Relaxed structures: Fm-3m Pt(100) on Fd-3m LaPt2(111)

10 cells of Pt(100) on 3 of LaPt2(111), with [01-1] along [10-1]; the film is strained by +3.0% and −0.9% in the plane and −1.8% along its normal. The learned potential PET-MAD placed the film on the substrate, for up to three pairs of terminations. DFT then relaxed up to 6 Å on each side of the interface, with the rest of the substrate held and the rest of the film rigid, and the same atoms of each slab alone.

The interface (La18Pt96), relaxed in r2SCAN+rVV10:
114
Lattice="5.516 0 0 -2.758 14.3309 0 0 0 38.4" pbc="T T F"
Pt 1.356 0.787 7.653
Pt 4.162 0.788 7.651
Pt 2.757 3.219 7.656
Pt 1.404 5.565 7.651
Pt 4.114 5.564 7.653
Pt -0.001 7.996 7.656
Pt -1.354 10.342 7.651
Pt 1.356 10.341 7.653
Pt 2.757 12.773 7.656
La -0.003 3.188 8.7
La 2.755 7.965 8.7
La -0.003 12.742 8.7
Pt 2.757 1.59 9.833
Pt -0.001 6.367 9.833
Pt 2.757 11.143 9.833
La 5.512 0.001 10.314
La 2.754 4.778 10.314
La -0.004 9.555 10.314
Pt 2.758 0 12.027
Pt 1.379 2.389 12.027
Pt 4.137 2.389 12.027
Pt 0 4.777 12.027
Pt -1.379 7.165 12.027
Pt 1.379 7.165 12.027
Pt 2.758 9.554 12.027
Pt -1.379 11.942 12.027
Pt 1.379 11.942 12.027
La 0 0 13.716
La 2.758 4.777 13.716
La 0 9.554 13.716
Pt -0.001 3.192 14.235
Pt 2.757 7.993 14.241
Pt 0 12.725 14.25
La 2.757 11.167 14.837
La 2.757 1.602 14.914
La -0.001 6.37 14.883
Pt 0.001 1.578 16.445
Pt 2.76 6.349 16.406
Pt 1.392 3.983 16.46
Pt 4.122 3.98 16.462
Pt -1.359 8.78 16.468
Pt 1.357 8.779 16.47
Pt 0.001 11.145 16.502
Pt -1.381 13.555 16.469
Pt 1.38 13.556 16.468
La 2.758 11.179 18.232
La 2.758 1.538 18.534
La -0.002 6.445 18.451
Pt 5.513 0.005 18.719
Pt 2.756 4.803 18.724
Pt -0.005 9.546 18.891
La 2.756 7.927 19.006
La -0.001 3.298 19.071
La 0 12.674 19.235
Pt -1.421 10.901 20.946
Pt 1.431 10.895 20.938
Pt 1.379 5.447 20.982
Pt 4.136 5.448 20.98
Pt -1.415 14.314 21.032
Pt 1.411 14.312 21.035
Pt -1.303 8.212 21.226
Pt 1.312 8.211 21.232
Pt 1.445 2.643 21.273
Pt 4.071 2.643 21.272
Pt 2.759 12.53 22.819
Pt 0.001 12.569 22.866
Pt -0.001 4.045 23.138
Pt 0 6.773 23.127
Pt 2.76 6.853 23.117
Pt 2.759 9.728 23.131
Pt 0.002 9.787 23.136
Pt 2.759 1.047 23.16
Pt 0.001 1.125 23.178
Pt 2.759 4.085 23.16
Pt -1.372 8.308 25.048
Pt 1.373 8.309 25.048
Pt -1.385 11.203 24.998
Pt 1.384 11.204 24.999
Pt -1.383 13.951 24.997
Pt 1.388 13.951 24.997
Pt 1.385 2.548 25.058
Pt 4.131 2.548 25.057
Pt 1.381 5.44 25.067
Pt 4.137 5.439 25.067
Pt 0.001 1.129 26.95
Pt 2.759 1.129 26.95
Pt 0.001 3.995 26.95
Pt 2.759 3.995 26.95
Pt 0.001 6.861 26.95
Pt 2.759 6.861 26.95
Pt 0.001 9.727 26.95
Pt 2.759 9.727 26.95
Pt 0.001 12.593 26.95
Pt 2.759 12.593 26.95
Pt 1.381 2.562 28.876
Pt 4.139 2.562 28.876
Pt 1.381 5.428 28.876
Pt 4.139 5.428 28.876
Pt -1.377 8.294 28.876
Pt 1.381 8.294 28.876
Pt -1.377 11.161 28.876
Pt 1.381 11.161 28.876
Pt -1.377 14.027 28.876
Pt 1.381 14.027 28.876
Pt 0.004 1.131 30.755
Pt 2.762 1.131 30.755
Pt 0.004 3.997 30.755
Pt 2.762 3.997 30.755
Pt 0.004 6.864 30.755
Pt 2.762 6.864 30.755
Pt 0.004 9.73 30.755
Pt 2.762 9.73 30.755
Pt 0.004 12.596 30.755
Pt 2.762 12.596 30.755

The strained slab of Fm-3m Pt(100) alone (Pt60), relaxed in r2SCAN+rVV10:
60
Lattice="5.516 0 0 -2.758 14.3309 0 0 0 23.04" pbc="T T F"
Pt 1.381 2.569 6.764
Pt 4.139 2.569 6.764
Pt 1.381 5.435 6.764
Pt 4.139 5.435 6.764
Pt -1.377 8.3 6.765
Pt 1.381 8.3 6.765
Pt -1.377 11.167 6.766
Pt 1.381 11.167 6.766
Pt -1.377 14.035 6.765
Pt 1.381 14.035 6.765
Pt 0.002 1.136 8.644
Pt 2.76 1.136 8.644
Pt 0.002 4.002 8.643
Pt 2.76 4.002 8.643
Pt 0.002 6.867 8.644
Pt 2.76 6.867 8.644
Pt 0.002 9.733 8.645
Pt 2.76 9.733 8.645
Pt 0.002 12.601 8.644
Pt 2.76 12.601 8.643
Pt 1.38 2.568 10.558
Pt 4.138 2.568 10.558
Pt 1.38 5.434 10.558
Pt 4.138 5.434 10.558
Pt -1.378 8.3 10.558
Pt 1.38 8.3 10.558
Pt -1.378 11.166 10.558
Pt 1.38 11.166 10.558
Pt -1.378 14.033 10.558
Pt 1.38 14.033 10.558
Pt 0.001 1.134 12.482
Pt 2.759 1.134 12.482
Pt 0.001 4 12.482
Pt 2.759 4 12.482
Pt 0.001 6.867 12.482
Pt 2.759 6.867 12.482
Pt 0.001 9.733 12.482
Pt 2.759 9.733 12.482
Pt 0.001 12.599 12.482
Pt 2.759 12.599 12.482
Pt 1.381 2.567 14.408
Pt 4.139 2.567 14.408
Pt 1.381 5.434 14.408
Pt 4.139 5.434 14.408
Pt -1.377 8.3 14.408
Pt 1.381 8.3 14.408
Pt -1.377 11.166 14.408
Pt 1.381 11.166 14.408
Pt -1.377 14.032 14.408
Pt 1.381 14.032 14.408
Pt 0.003 1.137 16.287
Pt 2.761 1.137 16.287
Pt 0.003 4.003 16.287
Pt 2.761 4.003 16.287
Pt 0.003 6.869 16.287
Pt 2.761 6.869 16.287
Pt 0.003 9.735 16.287
Pt 2.761 9.735 16.287
Pt 0.003 12.601 16.287
Pt 2.761 12.601 16.287

The interface (La18Pt96), relaxed in r2SCAN+rVV10:
114
Lattice="5.516 0 0 -2.758 14.3309 0 0 0 38.4" pbc="T T F"
Pt 0.014 0.025 7.092
Pt 2.772 4.802 7.092
Pt 0.014 9.579 7.092
La -0.004 3.19 7.385
La 2.754 7.967 7.385
La -0.004 12.744 7.385
Pt 1.386 0.787 9.309
Pt 4.141 0.802 9.304
Pt 2.751 3.185 9.299
Pt 1.383 5.579 9.304
Pt 4.144 5.564 9.309
Pt -0.007 7.962 9.299
Pt 1.386 10.341 9.309
Pt -1.375 10.356 9.304
Pt 2.751 12.739 9.299
La -0.001 3.184 10.914
La 2.757 7.961 10.914
La -0.002 12.738 10.914
Pt 2.757 1.59 11.527
Pt -0.001 6.367 11.527
Pt 2.757 11.144 11.527
La 5.512 -0.001 12.079
La 2.754 4.776 12.079
La -0.004 9.553 12.079
Pt 2.758 0 13.756
Pt 1.379 2.389 13.756
Pt 4.137 2.389 13.756
Pt 0 4.777 13.756
Pt -1.379 7.165 13.756
Pt 1.379 7.165 13.756
Pt 2.758 9.554 13.756
Pt -1.379 11.942 13.756
Pt 1.379 11.942 13.756
La 2.756 4.636 15.399
La 0 9.668 15.462
La 2.757 14.263 15.556
Pt 2.758 8.086 15.908
Pt 0 3.05 15.987
Pt 0 12.746 16.076
La -0.002 6.386 16.427
La 2.758 1.44 16.886
La 2.759 11.201 17.021
Pt 2.756 6.366 17.849
Pt 1.389 3.959 18.098
Pt 4.126 3.959 18.098
Pt -1.376 8.698 18.147
Pt 1.369 8.694 18.144
Pt 0.002 11.045 18.278
Pt 0.001 1.592 18.365
Pt -1.354 13.505 18.465
Pt 1.354 13.505 18.465
La 0 6.146 19.753
Pt 2.759 5.237 20.114
La 2.756 2.178 20.464
Pt -0.002 9.187 20.481
Pt 0.001 11.875 20.743
La 2.757 10.499 20.986
Pt -1.434 14.036 21.141
Pt 1.432 14.037 21.141
Pt -0.002 2.07 21.276
Pt 1.425 7.333 21.911
Pt 4.1 7.332 21.912
Pt 1.33 4.398 22.11
Pt 4.188 4.399 22.111
Pt 0.001 11.768 23.343
Pt 2.758 0.105 23.421
Pt 0.003 9.107 23.391
Pt 0 0.109 23.48
Pt 2.76 11.767 23.517
Pt 2.759 9.076 23.57
Pt 2.761 2.794 23.741
Pt 0.001 2.874 23.804
Pt 2.761 5.968 23.824
Pt 0.003 6.021 23.871
Pt -1.352 10.305 25.512
Pt 1.359 10.305 25.515
Pt -1.359 13.064 25.525
Pt 1.364 13.064 25.526
Pt 1.385 1.479 25.59
Pt 4.135 1.479 25.591
Pt 1.383 4.457 25.63
Pt 4.132 4.459 25.63
Pt -1.376 7.497 25.593
Pt 1.383 7.497 25.593
Pt 0.003 0.179 27.502
Pt 2.761 0.179 27.502
Pt 0.003 3.045 27.502
Pt 2.761 3.045 27.502
Pt 0.003 5.911 27.502
Pt 2.761 5.911 27.502
Pt 0.003 8.778 27.502
Pt 2.761 8.778 27.502
Pt 0.003 11.644 27.502
Pt 2.761 11.644 27.502
Pt 1.383 1.612 29.428
Pt 4.141 1.612 29.428
Pt 1.383 4.479 29.428
Pt 4.141 4.479 29.428
Pt -1.375 7.345 29.428
Pt 1.383 7.345 29.428
Pt -1.375 10.211 29.428
Pt 1.383 10.211 29.428
Pt -1.375 13.077 29.428
Pt 1.383 13.077 29.428
Pt 0.006 0.181 31.307
Pt 2.764 0.181 31.307
Pt 0.006 3.048 31.307
Pt 2.764 3.048 31.307
Pt 0.006 5.914 31.307
Pt 2.764 5.914 31.307
Pt 0.006 8.78 31.307
Pt 2.764 8.78 31.307
Pt 0.006 11.646 31.307
Pt 2.764 11.646 31.307

The interface (La18Pt96), relaxed in r2SCAN+rVV10:
114
Lattice="5.516 0 0 -2.758 14.3309 0 0 0 38.4" pbc="T T F"
La -0.005 3.196 7.039
La 2.753 7.973 7.039
La -0.005 12.75 7.039
Pt 1.378 0.788 8.545
Pt 4.136 5.565 8.545
Pt 1.378 10.342 8.545
Pt 4.158 0.794 8.553
Pt 2.763 3.201 8.55
Pt 1.4 5.571 8.553
Pt 0.005 7.978 8.55
Pt -1.358 10.348 8.553
Pt 2.763 12.755 8.55
La 0.001 3.188 10.315
La 2.759 7.965 10.315
La 0.001 12.742 10.315
Pt 2.758 1.591 10.81
Pt 0 6.368 10.81
Pt 2.758 11.145 10.81
La 5.513 0.003 11.371
La 2.755 4.78 11.371
La -0.003 9.557 11.371
Pt 2.758 0 13.057
Pt 1.379 2.389 13.057
Pt 4.137 2.389 13.057
Pt 0 4.777 13.057
Pt -1.379 7.165 13.057
Pt 1.379 7.165 13.057
Pt 2.758 9.554 13.057
Pt -1.379 11.942 13.057
Pt 1.379 11.942 13.057
La 0 9.561 14.728
La 0.001 0.018 14.791
La 2.759 4.745 14.777
Pt 2.758 7.938 15.246
Pt 0 3.165 15.317
Pt 0.001 12.776 15.271
La 0.003 6.345 15.935
La 2.76 1.585 16.021
La 2.76 11.17 15.955
Pt -1.381 8.758 17.412
Pt 1.383 8.759 17.414
Pt 0.002 11.146 17.425
Pt 1.38 3.989 17.533
Pt 4.139 3.99 17.534
Pt 2.76 6.383 17.463
Pt -1.375 13.516 17.511
Pt 1.377 13.516 17.509
Pt 0.002 1.578 17.59
La 0.002 6.429 19.399
La 2.758 1.742 19.502
La 2.758 10.985 19.508
Pt 0 9.561 19.55
Pt 2.759 4.92 19.707
Pt 2.759 14.123 19.718
Pt -1.366 12.434 21.643
Pt 1.364 12.434 21.641
Pt 1.361 3.69 21.682
Pt 4.155 3.69 21.686
Pt -1.394 9.312 21.72
Pt 1.394 9.319 21.721
Pt 1.36 0.874 21.806
Pt 4.154 0.873 21.805
Pt 1.416 6.516 21.78
Pt 4.1 6.514 21.779
Pt -0.001 10.914 23.558
Pt 2.758 10.881 23.572
Pt 0 2.324 23.694
Pt 2.758 2.27 23.694
Pt 0 5.116 23.714
Pt 2.758 5.085 23.736
Pt 0 7.961 23.712
Pt 2.757 8.02 23.713
Pt -0.001 13.733 23.724
Pt 2.758 13.699 23.742
Pt 1.376 0.828 25.629
Pt 4.141 0.829 25.63
Pt 1.377 3.691 25.641
Pt 4.139 3.691 25.641
Pt 1.382 6.57 25.638
Pt 4.132 6.57 25.638
Pt -1.375 9.461 25.586
Pt 1.373 9.461 25.585
Pt -1.375 12.262 25.608
Pt 1.374 12.263 25.609
Pt 0 2.26 27.534
Pt 2.758 2.26 27.534
Pt 0 5.126 27.534
Pt 2.758 5.126 27.534
Pt 0 7.992 27.534
Pt 2.758 7.992 27.534
Pt 0 10.858 27.534
Pt 2.758 10.858 27.534
Pt 0 13.725 27.534
Pt 2.758 13.725 27.534
Pt 1.38 0.827 29.459
Pt 4.138 0.827 29.459
Pt 1.38 3.693 29.459
Pt 4.138 3.693 29.459
Pt 1.38 6.56 29.459
Pt 4.138 6.56 29.459
Pt -1.378 9.426 29.459
Pt 1.38 9.426 29.459
Pt -1.378 12.292 29.459
Pt 1.38 12.292 29.459
Pt 0.003 2.263 31.338
Pt 2.761 2.263 31.338
Pt 0.003 5.129 31.338
Pt 2.761 5.129 31.338
Pt 0.003 7.995 31.338
Pt 2.761 7.995 31.338
Pt 0.003 10.861 31.338
Pt 2.761 10.861 31.338
Pt 0.003 13.727 31.338
Pt 2.761 13.727 31.338
